Triclinic Na2HgSnSe3S from first principles

This crystal was derived from Na2HgSnSe4 (I-4; itself a constructed crystal) by replacing 25% of the Se by S in an ordered pattern.

How was it computed?
Structure relaxed by PBEsol in our DFT code. Also run on that structure: the hybrid HSE06 (our DFT code). Relaxed separately: the machine-learned potential SevenNet-0.

Computing times, on virtual CPUs of a shared AMD EPYC server
Method | k-points | One run
PBEsol (our DFT code) | 6×6×6 | 3.2 min on 1 CPU
r2SCAN (our DFT code) | 6×6×6 | 2.8 min on 1 CPU
HSE06 (our DFT code) | 3×3×3 | 91 s on 1 CPU
DD-RSH-CAM (VASP) | 3×3×3 | not given
SevenNet-0 | n/a | under 1 s on 1 CPU
One run is the wall time to compute the 8-atom cell from scratch, at fixed geometry with those k-points, plus any analysis of its bands, orbitals and charges, which differs between methods. One run of DD-RSH-CAM (VASP) leaves out the run for its permittivity.

Spin-orbit coupling is left out of the properties listed below, though the crystal holds Hg. The formation energy's elemental references include the S8 molecule.

Where are the atoms?
{"space_group": "P1 (No. 1)", "abc_angstrom": [6.622, 6.688, 7.032], "angles": [118.17, 116.85, 90.54], "sites": [["Na", "1a", 0.0214, 0.9983, 0.0221], ["Na", "1a", 0.7331, 0.2333, 0.4841], ["S", "1a", 0.3657, 0.8375, 0.255], ["Se", "1a", 0.592, 0.6413, 0.7477], ["Se", "1a", 0.8858, 0.4116, 0.2419], ["Se", "1a", 0.1541, 0.1161, 0.7483], ["Sn", "1a", 0.2525, 0.7541, 0.4974], ["Hg", "1a", 0.4955, 0.5076, 0.0035]]}

What is known of its stability?
At 0 K, PBEsol finds no imaginary vibration at the zone centre.

What does the calculation predict?
Band gap (eV): PBEsol gives 1.14, HSE06 gives 2.09
Formation energy (eV/atom): PBEsol gives −0.622, SevenNet-0 gives −0.645
Volume per atom (Å³): PBEsol gives 29.37, SevenNet-0 gives 30.94
Bulk modulus (GPa): PBEsol gives 25, SevenNet-0 gives 25

In PBEsol the gap is direct; the valence edge is mainly Se p. The hybrid DD-RSH-CAM in the program VASP disagrees on the band gap, giving 2.67 eV. Local-orbital rev-vdW-DF2 in the program CP2K has no result, as it failed a test of convergence.